Relaxed structures: Hg0.0625Zn0.9375S0.875Se0.125/ZnS on ZnS0.9375Se0.0625(001)

Each layer is strained to the substrate's lattice, and an alloy is one quasirandom cell.

Bulk Hg0.0625Zn0.9375S0.875Se0.125, strained in its (001) plane (1 Hg, 14 S, 2 Se and 15 Zn atoms), relaxed in r2SCAN+rVV10:
32
Lattice="7.6212 0 0 0 7.6212 0 0 0 10.9911" pbc="T T T"
Zn 0.03 0.015 0.593
Zn 3.779 0.021 0.583
Zn 3.83 3.789 0.639
Zn 7.597 3.793 0.65
S 1.91 0.147 1.928
S 1.909 3.674 1.929
Se 5.707 0.007 2.045
S 5.705 3.792 2.037
Zn 1.908 1.914 3.45
Zn 5.649 5.646 3.422
Hg 1.958 5.724 3.371
Zn 5.711 1.961 3.49
S 0.01 1.914 4.825
S 3.798 1.914 4.831
Se 7.517 5.71 4.937
S 3.916 5.707 4.95
Zn 3.831 0.026 6.22
Zn 3.825 3.783 6.234
Zn 7.61 0.089 6.274
Zn 7.619 3.725 6.285
S 1.92 0.011 7.577
S 5.707 0.019 7.607
S 1.92 3.8 7.578
S 5.709 3.791 7.607
Zn 1.914 1.912 8.928
Zn 5.711 1.905 8.946
Zn 1.904 5.71 8.913
Zn 5.716 5.715 8.936
S 3.816 1.918 10.255
S 7.618 1.917 10.254
S 0.007 5.703 10.283
S 3.802 5.703 10.282

A superlattice of the two layers (2 Hg, 44 S, 4 Se and 46 Zn atoms), relaxed in r2SCAN:
96
Lattice="7.6212 0 0 0 7.6212 0 0 0 32.5341" pbc="T T T"
Zn 0.023 0.023 0.619
Zn 3.783 0.034 0.596
Zn 3.835 3.778 0.658
Zn 7.591 3.788 0.68
S 1.911 0.155 1.935
S 1.911 3.672 1.941
Se 5.702 0.01 2.066
S 5.701 3.789 2.062
Zn 5.644 5.647 3.438
Hg 1.954 5.73 3.368
Zn 1.91 1.915 3.454
Zn 5.711 1.959 3.508
S 0.016 1.913 4.831
S 3.796 1.913 4.839
Se 7.519 5.709 4.938
S 3.908 5.707 4.953
Zn 3.827 0.026 6.22
Zn 3.822 3.784 6.233
Zn 7.614 0.086 6.272
Zn 0.003 3.725 6.282
S 1.919 0.009 7.575
S 5.708 0.018 7.595
S 1.921 3.8 7.576
S 5.711 3.792 7.594
Zn 1.912 1.91 8.919
Zn 5.712 1.905 8.923
Zn 1.905 5.709 8.909
Zn 5.717 5.715 8.918
S 3.819 1.918 10.234
S 7.614 1.917 10.236
S 0.005 5.703 10.266
S 3.806 5.704 10.264
Zn 3.783 0.021 11.548
Zn 0.027 0.014 11.56
Zn 3.833 3.788 11.603
Zn 7.596 3.794 11.615
S 1.91 0.148 12.885
S 1.909 3.677 12.886
Se 5.707 0.004 13.011
S 5.705 3.792 12.999
Hg 1.963 5.727 14.32
Zn 1.908 1.916 14.398
Zn 5.715 1.961 14.448
Zn 5.648 5.643 14.384
S 0.015 1.916 15.771
S 3.798 1.915 15.773
S 3.915 5.704 15.906
Se 7.522 5.705 15.892
Zn 3.832 0.032 17.162
Zn 7.61 0.09 17.215
Zn 0.003 3.72 17.237
Zn 3.821 3.776 17.182
S 1.922 0.019 18.505
S 5.706 0.036 18.544
S 1.924 3.789 18.53
S 5.708 3.774 18.549
Zn 1.909 5.72 19.831
Zn 5.716 5.716 19.835
Zn 1.92 1.897 19.876
Zn 5.706 1.904 19.908
S 0.01 1.903 21.204
S 3.804 1.903 21.226
S 0.003 5.717 21.172
S 3.81 5.717 21.178
Zn 0.003 3.818 22.52
Zn 3.808 3.823 22.53
Zn 0.002 7.612 22.523
Zn 3.809 7.608 22.532
S 1.903 3.814 23.859
S 5.718 3.813 23.855
S 1.903 7.617 23.859
S 5.718 7.618 23.855
Zn 1.904 1.905 25.187
Zn 5.715 1.904 25.186
Zn 1.903 5.716 25.189
Zn 5.715 5.716 25.188
S 3.809 1.903 26.521
S 7.619 1.903 26.521
S 3.808 5.718 26.515
S 7.62 5.718 26.515
Zn 3.808 3.815 27.845
Zn 7.618 3.816 27.842
Zn 0.001 7.617 27.851
Zn 3.804 7.617 27.853
S 1.901 3.819 29.171
S 5.715 3.827 29.171
S 1.901 7.614 29.194
S 5.715 7.606 29.178
Zn 1.894 1.919 30.5
Zn 5.718 1.908 30.471
Zn 1.9 5.704 30.529
Zn 5.714 5.715 30.534
S 3.823 1.923 31.795
S 7.6 1.921 31.819
S -0.001 5.702 31.878
S 3.804 5.702 31.87
